Relaxed structures: P63mc BeO(11-20) on Cmce KO(110)

3 cells of BeO(11-20) on 2 of KO(110), with [1-100] along [1-10]; the film is strained by +3.1% and −1.9% in the plane and −0.2% along its normal. The learned potential PET-MAD placed the film on the substrate, for up to three pairs of terminations. DFT then relaxed up to 6 Å on each side of the interface, with the rest of the substrate held and the rest of the film rigid, and the same atoms of each slab alone.

The interface (72 Be, 32 K and 104 O atoms), relaxed in r2SCAN+rVV10:
208
Lattice="4.8002 0 0 0 12.847 0 0 0 48" pbc="T T F"
K 3.702 5.008 6.9
K 3.702 11.432 6.9
O 1.308 5.947 7.058
O 1.308 12.371 7.058
K 4.712 1.607 7.745
K 4.712 8.031 7.745
O 2.223 0.432 7.843
O 2.223 6.856 7.843
O 3.852 3.647 9.249
O 3.852 10.071 9.249
K 1.427 4.822 9.366
K 1.427 11.245 9.366
O 4.712 2.761 10.121
O 4.712 9.185 10.121
K 2.344 1.616 10.184
K 2.344 8.04 10.184
K 3.911 4.818 11.702
O 1.521 5.98 11.711
K 3.911 11.241 11.702
O 1.521 12.404 11.711
O 2.404 0.443 12.563
K 0.014 1.606 12.573
O 2.404 6.867 12.563
K 0.014 8.029 12.573
O 4.009 3.655 14.11
K 1.599 4.818 14.1
O 4.009 10.079 14.11
K 1.599 11.241 14.1
K 2.502 1.606 14.971
O 0.092 2.768 14.962
K 2.502 8.029 14.971
O 0.092 9.192 14.962
K 4.086 4.818 16.499
O 1.696 5.98 16.509
K 4.086 11.241 16.499
O 1.696 12.404 16.509
O 2.579 0.443 17.36
K 0.189 1.606 17.37
O 2.579 6.867 17.36
K 0.189 8.029 17.37
O 4.184 3.655 18.907
K 1.774 4.818 18.898
O 4.184 10.079 18.907
K 1.774 11.241 18.898
O 0.256 2.772 19.746
O 0.263 9.199 19.745
K 2.662 1.623 19.75
K 2.665 8.033 19.791
K 4.173 11.318 21.207
K 4.275 4.828 21.336
O 1.794 12.447 21.292
O 1.858 5.96 21.358
O 2.679 0.476 22.131
K 0.338 1.646 22.105
K 0.299 8.051 22.134
O 2.716 6.89 22.167
O 3.975 10.148 23.437
O 4.527 3.702 23.778
K 1.658 11.419 23.762
K 2.145 4.967 23.921
O 0.802 2.824 24.351
O 0.026 9.381 24.376
K 2.931 1.538 24.507
K 2.655 8.126 24.537
Be 0.494 3.292 25.85
Be 4.788 9.755 25.905
O 0.928 4.687 26.382
O 4.375 11.137 26.413
O 1.114 0.409 26.481
O 4.176 2.484 26.503
O 4.189 6.826 26.473
O 1.121 8.905 26.494
Be 4.381 5.338 26.742
Be 0.748 7.48 26.826
Be 0.902 11.789 26.815
Be 4.561 1.07 26.854
Be 1.798 5.104 27.733
O 3.523 0.353 27.803
Be 1.962 0.948 27.813
Be 3.402 3.028 27.804
O 3.403 4.674 27.772
O 1.775 6.769 27.787
Be 3.342 7.36 27.804
Be 1.892 9.444 27.807
O 1.893 11.095 27.794
Be 3.49 11.542 27.75
O 1.92 2.499 27.886
O 3.379 8.921 27.867
Be 1.062 3.008 29.123
O 1.012 4.652 29.128
Be 4.228 9.427 29.12
O 4.278 11.074 29.137
O 1.065 0.359 29.156
Be 4.277 0.882 29.212
O 4.274 2.505 29.165
Be 4.226 5.157 29.181
O 4.224 6.784 29.15
Be 1.013 7.298 29.2
O 1.019 8.925 29.159
Be 1.062 11.579 29.2
O 3.44 0.358 30.498
Be 1.854 0.886 30.503
O 1.86 2.508 30.512
Be 3.444 3.008 30.493
O 3.421 4.643 30.49
Be 1.831 5.146 30.482
O 1.846 6.782 30.494
Be 3.434 7.306 30.499
O 3.429 8.93 30.507
Be 1.844 9.426 30.494
O 1.867 11.063 30.497
Be 3.455 11.569 30.488
O 1.031 0.362 31.834
Be 4.246 0.873 31.835
O 4.253 2.502 31.834
Be 1.044 3.014 31.835
O 1.031 4.644 31.834
Be 4.246 5.155 31.835
O 4.253 6.785 31.834
Be 1.044 7.296 31.835
O 1.031 8.926 31.834
Be 4.246 9.437 31.835
O 4.253 11.067 31.834
Be 1.044 11.579 31.835
O 3.431 0.362 33.176
Be 1.845 0.873 33.176
O 1.853 2.502 33.176
Be 3.444 3.014 33.176
O 3.431 4.644 33.176
Be 1.845 5.155 33.176
O 1.853 6.785 33.176
Be 3.444 7.296 33.176
O 3.431 8.926 33.176
Be 1.845 9.437 33.176
O 1.853 11.067 33.176
Be 3.444 11.579 33.176
O 1.031 0.362 34.517
Be 4.246 0.873 34.517
O 4.253 2.502 34.517
Be 1.044 3.014 34.517
O 1.031 4.644 34.517
Be 4.246 5.155 34.517
O 4.253 6.785 34.517
Be 1.044 7.296 34.517
O 1.031 8.926 34.517
Be 4.246 9.437 34.517
O 4.253 11.067 34.517
Be 1.044 11.579 34.517
O 3.431 0.362 35.858
Be 1.845 0.873 35.858
O 1.853 2.502 35.858
Be 3.444 3.014 35.858
O 3.431 4.644 35.858
Be 1.845 5.155 35.858
O 1.853 6.785 35.858
Be 3.444 7.296 35.858
O 3.431 8.926 35.858
Be 1.845 9.437 35.858
O 1.853 11.067 35.858
Be 3.444 11.579 35.858
O 1.031 0.362 37.2
Be 4.246 0.873 37.2
O 4.253 2.502 37.2
Be 1.044 3.014 37.2
O 1.031 4.644 37.2
Be 4.246 5.155 37.2
O 4.253 6.785 37.2
Be 1.044 7.296 37.2
O 1.031 8.926 37.2
Be 4.246 9.437 37.2
O 4.253 11.067 37.2
Be 1.044 11.579 37.2
O 3.435 0.363 38.531
Be 1.848 0.875 38.515
O 1.85 2.504 38.531
Be 3.438 3.016 38.515
O 3.435 4.645 38.531
Be 1.848 5.157 38.515
O 1.85 6.786 38.531
Be 3.438 7.298 38.515
O 3.435 8.928 38.531
Be 1.848 9.44 38.515
O 1.85 11.069 38.531
Be 3.438 11.581 38.515
O 1.034 0.359 39.89
Be 4.261 0.87 39.92
O 4.253 2.501 39.889
Be 1.025 3.011 39.922
O 1.034 4.642 39.89
Be 4.261 5.153 39.92
O 4.253 6.783 39.889
Be 1.025 7.294 39.922
O 1.034 8.924 39.89
Be 4.261 9.435 39.92
O 4.253 11.065 39.889
Be 1.025 11.576 39.922
Be 2.022 0.972 40.988
Be 3.265 3.113 40.989
Be 2.022 5.255 40.988
Be 3.265 7.396 40.989
Be 2.022 9.537 40.988
Be 3.265 11.678 40.989
O 3.407 0.329 41.17
O 1.88 2.47 41.169
O 3.407 4.611 41.17
O 1.88 6.752 41.169
O 3.407 8.894 41.17
O 1.88 11.035 41.169

The strained slab of P63mc BeO(11-20) alone (72 Be and 72 O atoms), relaxed in r2SCAN+rVV10:
144
Lattice="4.8002 0 0 0 12.847 0 0 0 28" pbc="T T F"
O 0.948 0.35 6.669
O 4.227 2.491 6.669
O 0.948 4.632 6.669
O 4.227 6.774 6.669
O 0.948 8.915 6.669
O 4.227 11.056 6.669
Be 4.365 0.994 6.844
Be 0.811 3.135 6.843
Be 4.365 5.276 6.844
Be 0.81 7.418 6.843
Be 4.365 9.559 6.843
Be 0.81 11.7 6.843
O 3.379 0.381 7.947
Be 1.805 0.889 7.912
O 1.796 2.522 7.947
Be 3.37 3.03 7.912
O 3.379 4.663 7.947
Be 1.805 5.171 7.912
O 1.796 6.804 7.947
Be 3.37 7.312 7.912
O 3.379 8.945 7.947
Be 1.805 9.453 7.912
O 1.796 11.086 7.947
Be 3.37 11.595 7.912
O 0.981 0.382 9.312
Be 4.191 0.892 9.325
O 4.194 2.524 9.312
Be 0.984 3.033 9.326
O 0.981 4.665 9.312
Be 4.191 5.174 9.325
O 4.195 6.806 9.311
Be 0.985 7.315 9.325
O 0.981 8.947 9.312
Be 4.191 9.456 9.325
O 4.195 11.089 9.311
Be 0.985 11.597 9.325
O 3.375 0.381 10.647
Be 1.788 0.89 10.643
O 1.801 2.522 10.647
Be 3.387 3.031 10.643
O 3.375 4.663 10.647
Be 1.788 5.172 10.643
O 1.801 6.804 10.647
Be 3.388 7.314 10.643
O 3.375 8.946 10.647
Be 1.788 9.455 10.643
O 1.801 11.087 10.647
Be 3.388 11.596 10.643
O 0.976 0.381 11.984
Be 4.19 0.892 11.984
O 4.198 2.521 11.984
Be 0.989 3.033 11.984
O 0.976 4.663 11.984
Be 4.19 5.174 11.984
O 4.198 6.804 11.984
Be 0.989 7.315 11.984
O 0.976 8.945 11.984
Be 4.19 9.456 11.984
O 4.198 11.086 11.984
Be 0.989 11.598 11.984
O 3.376 0.381 13.325
Be 1.79 0.892 13.326
O 1.798 2.521 13.325
Be 3.389 3.033 13.326
O 3.376 4.663 13.325
Be 1.79 5.174 13.326
O 1.798 6.804 13.325
Be 3.389 7.315 13.326
O 3.376 8.945 13.325
Be 1.79 9.456 13.326
O 1.798 11.086 13.325
Be 3.389 11.598 13.326
O 0.976 0.381 14.667
Be 4.19 0.892 14.667
O 4.198 2.521 14.667
Be 0.989 3.033 14.667
O 0.976 4.663 14.667
Be 4.19 5.174 14.667
O 4.198 6.804 14.667
Be 0.989 7.315 14.667
O 0.976 8.945 14.667
Be 4.19 9.456 14.667
O 4.198 11.086 14.667
Be 0.989 11.598 14.667
O 3.376 0.381 16.008
Be 1.79 0.892 16.008
O 1.798 2.521 16.008
Be 3.389 3.033 16.008
O 3.376 4.663 16.008
Be 1.79 5.174 16.008
O 1.798 6.804 16.008
Be 3.389 7.315 16.008
O 3.376 8.945 16.008
Be 1.79 9.456 16.008
O 1.798 11.086 16.008
Be 3.389 11.598 16.008
O 0.976 0.381 17.349
Be 4.19 0.892 17.349
O 4.198 2.521 17.349
Be 0.989 3.033 17.349
O 0.976 4.663 17.349
Be 4.19 5.174 17.349
O 4.198 6.804 17.349
Be 0.989 7.315 17.349
O 0.976 8.945 17.349
Be 4.19 9.456 17.349
O 4.198 11.086 17.349
Be 0.989 11.598 17.349
O 3.38 0.382 18.681
Be 1.792 0.894 18.665
O 1.795 2.523 18.681
Be 3.382 3.035 18.665
O 3.38 4.665 18.681
Be 1.792 5.176 18.665
O 1.795 6.805 18.681
Be 3.382 7.317 18.665
O 3.38 8.947 18.681
Be 1.792 9.459 18.665
O 1.795 11.088 18.681
Be 3.382 11.6 18.665
O 0.978 0.378 20.04
O 4.197 2.52 20.039
O 0.978 4.661 20.04
O 4.197 6.802 20.039
O 0.978 8.943 20.04
O 4.197 11.085 20.039
Be 4.205 0.889 20.07
Be 0.97 3.03 20.071
Be 4.205 5.172 20.07
Be 0.97 7.313 20.071
Be 4.205 9.454 20.07
Be 0.97 11.595 20.071
Be 1.967 0.992 21.138
Be 3.21 3.132 21.139
Be 1.967 5.274 21.138
Be 3.21 7.415 21.139
Be 1.967 9.556 21.138
Be 3.21 11.697 21.139
O 3.352 0.348 21.32
O 1.824 2.489 21.319
O 3.352 4.63 21.32
O 1.824 6.771 21.319
O 3.352 8.913 21.32
O 1.824 11.054 21.319
